Relaxed surfaces of Co4AgSb12 (Im-3)

Miller indices refer to the conventional cell with roughly a = 9.1 Å. A slab's termination, or an adsorbate's site, needn't be the most stable one. Unless it was free, the lattice is the bulk crystal's, which may come from another functional.

A (100) slab (3 Ag, 12 Co and 36 Sb atoms), relaxed in r2SCAN with the first 17 atoms held:
51
Lattice="9.0944 0 0 0 9.0944 0 0 0 26.603" pbc="T T F"
Sb 1.529 4.547 11.747
Sb 7.565 4.547 11.747
Sb 0 1.439 11.838
Sb 0 7.656 11.838
Co 2.274 2.274 12.582
Co 6.821 2.274 12.582
Co 2.274 6.821 12.582
Co 6.821 6.821 12.582
Sb 4.547 3.109 13.327
Sb 4.547 5.986 13.327
Sb 3.018 0 13.417
Sb 6.076 0 13.417
Ag 0 0 14.856
Sb 1.439 3.018 14.856
Sb 7.656 3.018 14.856
Sb 1.439 6.076 14.856
Sb 7.656 6.076 14.856
Sb 3.049 0 7.294
Sb 6.046 0 7.294
Sb 4.547 3.136 7.669
Sb 4.547 5.958 7.669
Co 2.323 2.203 8.194
Co 6.772 2.203 8.194
Co 2.323 6.892 8.194
Co 6.772 6.892 8.194
Sb 0 1.438 8.791
Sb 1.463 4.547 8.773
Sb 7.631 4.547 8.773
Sb 0 7.656 8.791
Ag 4.547 4.547 10.226
Sb 3.101 1.468 10.375
Sb 5.993 1.468 10.375
Sb 3.101 7.626 10.375
Sb 5.993 7.626 10.375
Sb 4.547 3.094 16.33
Sb 4.547 6.001 16.33
Sb 3.095 0 16.436
Sb 5.999 0 16.436
Co 2.287 2.311 17.094
Co 6.808 2.311 17.094
Co 2.287 6.784 17.094
Co 6.808 6.784 17.094
Sb 0 1.4 17.435
Sb 0 7.694 17.435
Sb 1.643 4.547 18.145
Sb 7.452 4.547 18.145
Sb 3.115 2.122 19.506
Sb 5.98 2.122 19.506
Sb 3.115 6.972 19.506
Sb 5.98 6.972 19.506
Ag 4.547 4.547 19.786

A (100) slab (6 Ag, 24 Co and 72 Sb atoms), relaxed in r2SCAN with the first 42 atoms held:
102
Lattice="9.0944 0 0 0 18.1887 0 0 0 28.0415" pbc="T T F"
Sb 4.547 1.529 11.747
Sb 4.547 7.565 11.747
Sb 4.547 10.624 11.747
Sb 4.547 16.659 11.747
Sb 1.439 0 11.838
Sb 7.656 0 11.838
Sb 1.439 9.094 11.838
Sb 7.656 9.094 11.838
Co 2.274 2.274 12.582
Co 6.821 2.274 12.582
Co 2.274 6.821 12.582
Co 6.821 6.821 12.582
Co 2.274 11.368 12.582
Co 6.821 11.368 12.582
Co 2.274 15.915 12.582
Co 6.821 15.915 12.582
Sb 3.109 4.547 13.327
Sb 5.986 4.547 13.327
Sb 3.109 13.642 13.327
Sb 5.986 13.642 13.327
Sb 0 3.018 13.417
Sb 0 6.076 13.417
Sb 0 12.112 13.417
Sb 0 15.171 13.417
Ag 0 0 14.856
Sb 3.018 1.439 14.856
Sb 6.076 1.439 14.856
Sb 3.018 7.656 14.856
Sb 6.076 7.656 14.856
Ag 0 9.094 14.856
Sb 3.018 10.533 14.856
Sb 6.076 10.533 14.856
Sb 3.018 16.75 14.856
Sb 6.076 16.75 14.856
Sb 0 3.018 16.294
Sb 0 6.076 16.294
Sb 0 12.112 16.294
Sb 0 15.171 16.294
Sb 3.109 4.547 16.385
Sb 5.986 4.547 16.385
Sb 3.109 13.642 16.385
Sb 5.986 13.642 16.385
Sb 0 12.152 7.281
Sb 0 15.145 7.271
Sb 3.085 4.578 7.445
Sb 6.009 4.578 7.445
Sb 3.121 13.646 7.58
Sb 5.973 13.646 7.58
Co 2.334 6.823 8.244
Co 6.76 6.823 8.244
Co 2.199 11.436 8.188
Co 6.895 11.436 8.188
Co 2.194 15.856 8.185
Co 6.901 15.856 8.185
Co 2.373 2.3 8.261
Co 6.722 2.3 8.261
Sb 4.547 1.332 8.727
Sb 4.547 10.591 8.74
Sb 1.454 0.008 8.769
Sb 7.64 0.008 8.769
Sb 4.547 7.629 8.808
Sb 1.449 9.11 8.777
Sb 7.645 9.11 8.777
Sb 4.547 16.592 8.78
Ag 4.547 4.029 9.846
Ag 4.547 13.388 10.108
Sb 1.519 5.992 10.347
Sb 7.576 5.992 10.347
Sb 1.525 3.122 10.351
Sb 7.569 3.122 10.351
Sb 1.47 12.208 10.373
Sb 7.624 12.208 10.373
Sb 1.467 15.091 10.373
Sb 7.627 15.091 10.373
Co 2.288 2.285 17.093
Co 6.806 2.285 17.093
Co 2.31 6.812 17.122
Co 6.784 6.812 17.122
Co 2.311 11.377 17.122
Co 6.783 11.377 17.122
Co 2.288 15.903 17.093
Co 6.806 15.903 17.093
Sb 1.395 0 17.428
Sb 7.7 0 17.428
Sb 1.388 9.095 17.494
Sb 7.706 9.095 17.494
Sb 4.547 7.602 18.017
Sb 4.547 10.586 18.017
Sb 4.547 1.686 18.2
Sb 4.547 16.501 18.199
Sb 1.949 2.996 19.506
Sb 7.145 2.996 19.506
Sb 2.023 5.887 19.468
Sb 7.072 5.887 19.468
Sb 2.025 12.303 19.47
Sb 7.069 12.303 19.47
Sb 1.952 15.194 19.507
Sb 7.142 15.194 19.507
Ag 4.547 4.125 19.823
Ag 4.547 14.06 19.821
Sb 4.547 6.786 20.787
Sb 4.547 11.398 20.787

A (110) slab (2 Ag, 8 Co and 24 Sb atoms), relaxed in r2SCAN with the first 12 atoms held:
34
Lattice="7.876 0 0 -2.6253 7.4255 0 0 0 26.2442" pbc="T T F"
Co 1.313 1.856 11.532
Sb 1.713 4.358 11.468
Co 3.938 5.569 11.532
Sb -1.713 6.781 11.596
Sb 5.303 0.058 12.614
Sb 6.964 2.407 12.614
Sb -0.052 5.606 13.631
Sb 2.573 1.877 13.73
Sb 4.339 4.374 13.73
Ag 0 0 14.748
Co 3.938 0 14.748
Co -1.313 3.713 14.748
Ag 2.817 3.577 6.884
Sb 1.96 0.961 7.209
Sb 4.998 5.257 7.209
Sb 5.082 1.976 7.389
Co 3.943 0.092 8.492
Co 6.478 3.678 8.492
Sb 0.124 1.804 9.269
Sb 3.591 6.708 9.269
Sb 0.043 5.539 9.381
Sb 3.538 1.31 10.544
Sb 5.195 3.654 10.544
Sb 0.922 3.122 15.738
Sb 2.615 5.516 15.738
Sb 5.315 1.811 15.911
Sb -1.622 4.935 16.961
Sb 0.057 7.31 16.961
Sb 7.284 0.418 17.49
Co 1.39 1.89 17.771
Co 3.932 5.485 17.771
Sb 3.545 3.062 17.982
Sb 0.157 3.675 18.957
Sb 1.838 6.053 18.957

A (301) slab (4 Ag, 16 Co and 48 Sb atoms), relaxed in r2SCAN with the first 27 atoms held:
68
Lattice="9.0944 0 0 4.5472 14.3795 0 0 0 25.8779" pbc="T T F"
Sb 4.547 2.319 10.986
Sb 4.547 11.914 10.96
Sb 7.656 8.615 11.472
Sb 10.533 8.615 11.472
Sb 3.018 5.297 11.883
Sb 6.076 5.297 11.883
Sb 1.529 0.455 12.029
Sb 7.565 0.455 12.029
Co 2.274 2.876 11.956
Co 6.821 2.876 11.956
Sb 7.656 11.516 12.439
Sb 10.533 11.516 12.439
Sb 9.094 3.433 12.926
Sb 4.547 8.217 12.952
Ag 4.547 0 13.394
Co 2.274 7.19 13.394
Co 6.821 7.19 13.394
Sb 9.094 6.162 13.836
Sb 4.547 10.947 13.862
Sb 3.109 2.863 14.348
Sb 5.986 2.863 14.348
Co 6.821 11.504 14.832
Co 11.368 11.504 14.832
Sb 6.076 13.925 14.759
Sb 12.112 13.925 14.759
Sb 7.565 9.083 14.905
Sb 10.624 9.083 14.905
Sb 9.094 5.075 7.275
Ag 4.547 11.095 7.827
Co 2.271 4.285 7.913
Co 6.824 4.285 7.913
Sb 4.547 3.392 8.115
Sb 6.022 13.594 8.236
Sb 12.166 13.594 8.236
Sb 9.094 7.793 8.402
Sb 7.501 11.047 8.89
Sb 10.688 11.047 8.89
Sb 3.08 6.268 9.072
Sb 6.014 6.268 9.072
Co 6.869 8.659 9.157
Co 11.32 8.659 9.157
Sb 1.437 2.801 9.591
Sb 7.657 2.801 9.591
Sb 4.547 9.179 10.02
Ag 9.094 5.363 10.071
Co 6.827 12.896 10.54
Co 11.361 12.896 10.54
Sb 9.094 13.898 10.509
Sb 3.119 5.733 15.233
Sb 5.976 5.733 15.233
Sb 9.094 12.254 15.418
Sb 9.094 2.499 15.86
Co 2.261 1.437 16.265
Co 6.833 1.437 16.265
Sb 4.547 0.482 16.353
Sb 9.094 5.298 16.766
Sb 6.017 11.639 17.206
Sb 12.172 11.639 17.206
Co 2.375 5.737 17.525
Co 6.719 5.737 17.525
Sb 3.107 3.379 17.716
Sb 5.987 3.379 17.716
Sb 7.146 8.173 17.669
Sb 11.042 8.173 17.669
Ag 4.547 9.333 17.904
Sb 1.46 0.088 18.251
Sb 7.635 0.088 18.251
Sb 4.547 6.559 18.522

A (310) slab (4 Ag, 16 Co and 48 Sb atoms), relaxed in r2SCAN with the first 20 atoms held:
68
Lattice="9.0944 0 0 -4.5472 14.3795 0 0 0 26.9153" pbc="T T F"
Co 2.274 0 11.969
Co 6.821 0 11.969
Sb 4.547 5.284 12.85
Sb 0 0.442 12.996
Sb -1.529 10.139 12.952
Sb 1.529 10.139 12.952
Sb 3.109 1.922 13.394
Sb 5.986 1.922 13.394
Co 2.274 4.314 13.407
Co 6.821 4.314 13.407
Sb -1.439 6.706 13.42
Sb 1.439 6.706 13.42
Ag 4.547 11.504 13.407
Sb 4.547 8.186 13.817
Sb -1.529 12.868 13.862
Sb 1.529 12.868 13.862
Sb 0 3.344 13.964
Co -2.274 8.628 14.845
Co 2.274 8.628 14.845
Sb 4.547 13.912 15.726
Sb 3.036 7.201 7.3
Sb 6.059 7.201 7.3
Ag 0 9.111 7.487
Sb 0 6.334 8.041
Sb -2.883 9.963 8.076
Sb 2.883 9.963 8.076
Ag 4.547 1.747 9.231
Co 2.187 5.88 9.244
Co 6.908 5.88 9.244
Sb 0 10.996 9.645
Sb 1.8 1.463 9.921
Sb 7.294 1.463 9.921
Sb 4.547 6.106 10.01
Co -2.261 10.039 10.543
Co 2.261 10.039 10.543
Sb -1.436 7.704 10.644
Sb 1.436 7.704 10.644
Sb 4.547 8.968 10.934
Sb -3.155 12.3 10.931
Sb 3.155 12.3 10.931
Sb 0 13.964 10.897
Sb 1.515 4.161 10.959
Sb 7.58 4.161 10.959
Sb 3.06 4.402 15.777
Sb 6.035 4.402 15.777
Sb 0 9.075 15.941
Co -2.227 12.917 16.165
Co 2.227 12.917 16.165
Sb 3.101 0.935 16.263
Sb 5.993 0.935 16.263
Sb -3.098 10.555 16.319
Sb 3.098 10.555 16.319
Ag 0 5.297 16.52
Sb 3.096 7.163 16.689
Sb 5.998 7.163 16.689
Sb 0 2.278 16.802
Sb 0 12.028 16.836
Co 2.335 2.927 17.588
Co 6.759 2.927 17.588
Sb 0 7.644 18.48
Sb 4.547 3.319 18.635
Sb -1.446 4.73 18.992
Sb 1.446 4.73 18.992
Co 2.35 7.052 18.998
Co 6.744 7.052 18.998
Sb 3.102 9.436 19.076
Sb 5.992 9.436 19.076
Sb 4.547 6.102 19.643
